Relaxed surfaces of Sc3InN (Pm-3m)

Miller indices refer to the conventional cell with roughly a = 4.4 Å. A slab's termination, or an adsorbate's site, needn't be the most stable one. Unless it was free, the lattice is the bulk crystal's, which may come from another functional.

A (100) slab (4 In, 4 N and 12 Sc atoms), relaxed in PBEsol with the first 10 atoms held:
20
Lattice="4.4158 0 0 0 4.4158 0 0 0 30.3552" pbc="T T F"
In 0 0 11.866
Sc 2.208 2.208 11.866
Sc 2.208 0 14.074
Sc 0 2.208 14.074
N 2.208 2.208 14.074
In 0 0 16.282
Sc 2.208 2.208 16.282
Sc 2.208 0 18.489
Sc 0 2.208 18.489
N 2.208 2.208 18.489
Sc 2.208 2.208 7.475
In 0 0 7.568
Sc 2.208 0 9.639
Sc 0 2.208 9.639
N 2.208 2.208 9.646
In 0 0 20.722
Sc 2.208 2.208 20.695
N 2.208 2.208 22.888
Sc 2.208 0 22.953
Sc 0 2.208 22.953

A (110) slab (5 In, 5 N and 15 Sc atoms), relaxed in PBEsol:
25
Lattice="4.4158 0 0 0 6.2449 0 0 0 30.5121" pbc="T T F"
Sc 2.208 1.642 7.689
N 2.208 0.094 9.001
Sc 0 6.165 8.966
In 0 3.035 9.059
Sc 2.208 4.61 10.429
Sc 2.208 1.513 10.671
Sc 0 3.146 12.144
N 2.208 3.137 12.13
In 0 6.232 12.126
Sc 2.208 1.59 13.716
Sc 2.208 4.717 13.668
Sc 0 0.014 15.256
N 2.208 0.01 15.256
In 0 3.147 15.256
Sc 2.208 1.59 16.796
Sc 2.208 4.717 16.844
Sc 0 3.146 18.368
N 2.208 3.137 18.382
In 0 6.232 18.386
Sc 2.208 1.513 19.841
Sc 2.208 4.61 20.083
N 2.208 0.094 21.511
In 0 3.035 21.453
Sc 0 6.165 21.546
Sc 2.208 1.642 22.823

A (221) slab (14 In, 14 N and 42 Sc atoms), relaxed in PBEsol:
70
Lattice="6.2449 0 0 0 18.7346 0 0 0 25.2035" pbc="T T F"
Sc 0 18.026 7.412
In 3.122 17.67 7.54
Sc 1.606 15.142 8.12
Sc 4.639 15.142 8.12
Sc 1.474 5.793 8.345
Sc 4.77 5.793 8.345
N 0 1.023 8.388
N 3.122 10.464 8.554
Sc 0 3.12 8.786
Sc 3.122 12.42 8.775
In 0 12.532 8.844
In 3.122 3.287 8.938
Sc 1.551 9.722 9.444
Sc 4.693 9.722 9.444
N 3.122 14.606 9.592
Sc 1.602 0.609 9.652
Sc 4.643 0.609 9.652
N 0 5.186 9.755
In 0 16.671 10.335
Sc 3.122 16.685 10.379
In 3.122 7.236 10.451
Sc 0 7.223 10.577
Sc 1.572 14.054 11.043
Sc 4.672 14.054 11.043
N 0 9.321 11.108
N 3.122 0.026 11.158
Sc 1.554 4.651 11.215
Sc 4.691 4.651 11.215
Sc 0 11.431 11.715
In 3.122 11.448 11.77
In 0 2.09 11.907
Sc 3.122 2.09 11.936
N 0 13.521 12.511
Sc 1.561 8.847 12.602
Sc 4.684 8.847 12.602
Sc 1.561 18.214 12.602
Sc 4.684 18.214 12.602
N 3.122 4.173 12.693
Sc 0 15.603 13.268
In 3.122 15.604 13.297
In 0 6.246 13.433
Sc 3.122 6.263 13.488
Sc 1.568 13.043 13.989
Sc 4.676 13.043 13.989
N 0 17.668 14.045
N 3.122 8.373 14.095
Sc 1.55 3.64 14.161
Sc 4.695 3.64 14.161
Sc 3.122 10.471 14.627
Sc 0 1.008 14.824
In 0 10.457 14.753
In 3.122 1.023 14.869
N 3.122 12.508 15.449
N 0 3.088 15.611
Sc 1.52 17.085 15.551
Sc 4.724 17.085 15.551
Sc 1.571 7.972 15.759
Sc 4.674 7.972 15.759
In 0 14.407 16.266
In 3.122 5.161 16.36
Sc 0 5.274 16.428
Sc 3.122 14.574 16.417
N 0 7.229 16.649
N 3.122 16.671 16.815
Sc 1.648 11.901 16.859
Sc 4.597 11.901 16.859
Sc 1.517 2.552 17.083
Sc 4.728 2.552 17.083
In 0 0.023 17.664
Sc 3.122 18.403 17.791

A (211) slab (6 In, 6 N and 18 Sc atoms), relaxed in PBEsol:
30
Lattice="6.2449 0 0 0 7.6484 0 0 0 25.7164" pbc="T T F"
Sc 4.985 7.519 7.532
Sc 3.059 2.543 8.387
In 6.179 2.515 8.365
N 6.147 6.355 8.53
Sc 1.56 5.15 9.045
Sc 4.697 5.02 9.269
N 3.067 3.81 10.099
In 3.158 7.638 10.108
Sc 0.075 0.008 10.191
Sc 1.499 2.6 11.044
Sc 4.631 2.509 11.079
Sc 3.08 5.109 11.901
N 0.001 1.287 11.987
In 6.219 5.091 11.967
Sc 1.601 0.031 12.841
Sc 4.723 7.618 12.875
In 3.097 2.557 13.75
N 3.124 6.362 13.729
Sc 6.203 2.54 13.815
Sc 1.509 5.139 14.637
Sc 4.622 5.048 14.672
Sc 3.197 7.64 15.525
In 0.036 0.01 15.609
N 6.189 3.838 15.617
Sc 1.574 2.628 16.448
Sc 4.682 2.499 16.672
N 3.025 1.293 17.186
Sc 6.181 5.105 17.33
In 3.057 5.133 17.352
Sc 1.862 0.129 18.185

A (221) slab (7 In, 7 N and 21 Sc atoms), relaxed in PBEsol with the first 15 atoms held:
35
Lattice="6.2449 0 0 3.1224 9.3673 0 0 0 24.4675" pbc="T T F"
Sc 1.561 0.52 10.394
Sc 4.684 0.52 10.394
N 6.245 5.204 10.394
In 3.122 7.286 11.13
Sc 6.245 7.286 11.13
N 3.122 0 11.866
Sc 1.561 4.684 11.866
Sc 4.684 4.684 11.866
Sc 3.122 2.082 12.602
In 6.245 2.082 12.602
N 3.122 4.163 13.338
Sc 4.684 8.847 13.338
Sc 7.806 8.847 13.338
Sc 3.122 6.245 14.074
In 6.245 6.245 14.074
Sc 1.477 1.674 7.549
Sc 4.768 1.674 7.549
N 3.122 6.388 7.843
Sc 3.122 8.348 8.031
In 6.245 8.482 8.152
Sc 4.69 5.661 8.749
Sc 7.8 5.661 8.749
N 6.245 1.099 8.959
In 3.122 3.132 9.654
Sc 6.245 3.126 9.789
Sc 1.602 3.604 14.838
Sc 4.643 3.604 14.838
N 3.122 8.345 14.812
In 3.122 0.966 15.547
Sc 6.245 1.102 15.67
N 6.245 3.191 16.101
Sc 4.633 7.8 16.297
Sc 7.857 7.8 16.297
In 3.122 5.292 16.931
Sc 6.245 4.927 17.066

A (111) slab (12 In, 12 N and 36 Sc atoms), relaxed in PBEsol:
60
Lattice="6.2449 0 0 0 10.8164 0 0 0 30.1967" pbc="T T F"
N 0 10.807 7.854
Sc 1.551 0.911 8.598
Sc 4.694 0.911 8.598
Sc 0 9.002 8.598
In 0 3.644 8.726
Sc 3.122 3.568 8.702
Sc 1.516 6.317 8.718
Sc 4.729 6.317 8.718
In 3.122 8.961 8.741
N 3.122 1.847 9.99
N 0 7.177 10.015
Sc 3.122 0.006 11.223
In 3.122 5.409 11.247
Sc 1.555 2.694 11.262
Sc 4.69 2.694 11.262
Sc 0 5.406 11.302
Sc 1.551 8.118 11.267
Sc 4.694 8.118 11.267
In 0 10.815 11.275
N 3.122 9.02 12.54
N 0 3.599 12.55
Sc 0 1.803 13.829
In 3.122 1.801 13.813
Sc 1.564 4.503 13.83
Sc 4.681 4.503 13.83
In 0 7.212 13.829
Sc 3.122 7.21 13.819
Sc 1.561 9.919 13.815
Sc 4.683 9.919 13.815
N 3.122 5.413 15.097
N 0 10.811 15.1
Sc 1.559 0.905 16.367
Sc 4.686 0.905 16.367
In 0 3.607 16.384
Sc 3.122 3.605 16.368
Sc 1.561 6.305 16.382
Sc 4.684 6.305 16.382
Sc 0 9.015 16.377
In 3.122 9.013 16.368
N 3.122 1.809 17.647
N 0 7.205 17.656
In 0 -0.001 18.949
Sc 3.122 0.003 18.895
Sc 1.568 2.714 18.934
Sc 4.677 2.714 18.934
In 3.122 5.41 18.922
Sc 1.572 8.106 18.929
Sc 4.673 8.106 18.929
Sc 0 5.402 18.974
N 0 3.561 20.206
N 3.122 9.048 20.181
Sc 0 1.841 21.495
In 3.122 1.764 21.471
In 0 7.264 21.455
Sc 1.606 9.907 21.478
Sc 4.639 9.907 21.478
Sc 1.572 4.497 21.599
Sc 4.673 4.497 21.599
Sc 3.122 7.223 21.599
N 3.122 5.417 22.342

A (311) slab (8 In, 8 N and 24 Sc atoms), relaxed in PBEsol with the first 15 atoms held:
40
Lattice="6.2449 0 0 3.1224 10.3559 0 0 0 26.217" pbc="T T F"
Sc 1.561 4.237 11.444
Sc 4.684 4.237 11.444
Sc 3.122 9.414 11.444
In 6.245 9.414 11.444
N 3.122 2.824 12.11
Sc 1.561 1.412 12.776
Sc 4.684 1.412 12.776
In 3.122 6.59 12.776
Sc 6.245 6.59 12.776
N 0 0 13.441
Sc 3.122 3.766 14.107
In 6.245 3.766 14.107
Sc 4.684 8.944 14.107
Sc 7.806 8.944 14.107
N 6.245 7.532 14.773
Sc 3.122 7.472 7.545
In 6.245 7.627 7.598
Sc 4.62 9.864 8.712
Sc 7.869 9.864 8.712
Sc 6.245 4.714 8.81
In 3.122 4.763 8.899
N 3.122 8.484 9.478
In 6.245 1.869 10.093
Sc 3.122 1.98 10.09
Sc 4.683 7.059 10.124
Sc 7.806 7.059 10.124
N 6.245 5.635 10.775
In 3.122 0.978 15.398
Sc 6.245 0.988 15.411
Sc 4.658 6.129 15.486
Sc 7.832 6.129 15.486
N 3.122 4.659 16.061
In 3.122 8.54 16.748
Sc 1.559 3.359 16.809
Sc 4.686 3.359 16.809
Sc 6.245 8.412 16.907
N 6.245 1.971 17.363
Sc 1.576 0.53 18.051
Sc 4.669 0.53 18.051
N 6.245 9.74 18.382

A (311) slab (16 In, 16 N and 48 Sc atoms), relaxed in PBEsol:
80
Lattice="10.8164 0 0 -3.6055 11.958 0 0 0 25.5513" pbc="T T F"
N 5.13 11.33 7.785
Sc 7.225 0.548 8.106
Sc 4.519 9.515 8.106
In 1.907 0.572 8.222
Sc 0.835 3.516 8.176
Sc 6.275 3.481 8.181
In 0.051 6.54 8.227
Sc 5.345 6.543 8.182
Sc -0.925 9.502 8.175
N 3.694 7.572 8.848
N 5.467 1.714 8.852
Sc 6.401 11.713 9.284
Sc 3.596 2.712 9.382
In 8.968 2.728 9.438
Sc 2.681 5.711 9.38
Sc 8.185 5.731 9.434
Sc 1.821 8.67 9.379
In 7.187 8.664 9.428
Sc 0.911 11.716 9.381
N 1.8 3.805 10.06
N 0.022 9.79 10.059
Sc 0.9 1.895 10.769
Sc 6.305 1.884 10.822
Sc -0.003 4.895 10.782
In 5.421 4.897 10.76
Sc -0.893 7.88 10.775
Sc 4.494 7.895 10.818
Sc -1.799 10.879 10.762
In 3.592 10.866 10.78
N -3.601 11.956 11.436
N 8.997 5.977 11.451
In 3.608 1.088 12.117
Sc 9.014 1.063 12.074
Sc 2.714 4.078 12.082
Sc 8.099 4.083 12.103
In 1.807 7.067 12.116
Sc 7.205 7.056 12.1
Sc 0.916 10.062 12.077
Sc 6.3 10.074 12.07
N 7.214 2.163 12.778
N 5.405 8.165 12.774
In -0.004 3.26 13.435
Sc 4.52 6.244 13.449
In -1.805 9.239 13.434
Sc 0.886 0.266 13.474
Sc 6.32 0.254 13.481
Sc 5.414 3.271 13.451
Sc -0.911 6.249 13.469
Sc 3.606 9.264 13.478
N 3.622 4.35 14.1
N 1.798 10.329 14.115
Sc 8.125 2.433 14.733
Sc 6.314 8.444 14.729
Sc 2.695 2.447 14.776
Sc 1.806 5.432 14.769
In 7.198 5.431 14.792
Sc 0.903 8.433 14.783
Sc -0.004 11.407 14.789
In 5.422 11.42 14.771
N 1.78 0.537 15.492
N 0.003 6.523 15.491
In 5.432 1.663 16.123
Sc 4.434 4.596 16.118
In 3.651 7.599 16.113
Sc -0.018 1.657 16.173
Sc -0.878 4.617 16.171
Sc -1.793 7.616 16.169
Sc -2.714 10.57 16.17
Sc 2.612 10.573 16.267
N 8.925 2.756 16.704
N 7.152 8.613 16.699
In 1.752 3.787 17.325
In -0.104 9.755 17.329
Sc 2.727 0.825 17.376
Sc 8.1 0.812 17.446
Sc 7.274 3.785 17.369
Sc 0.968 6.811 17.376
Sc 6.344 6.847 17.37
Sc 5.395 9.779 17.445
N 3.884 10.955 17.766
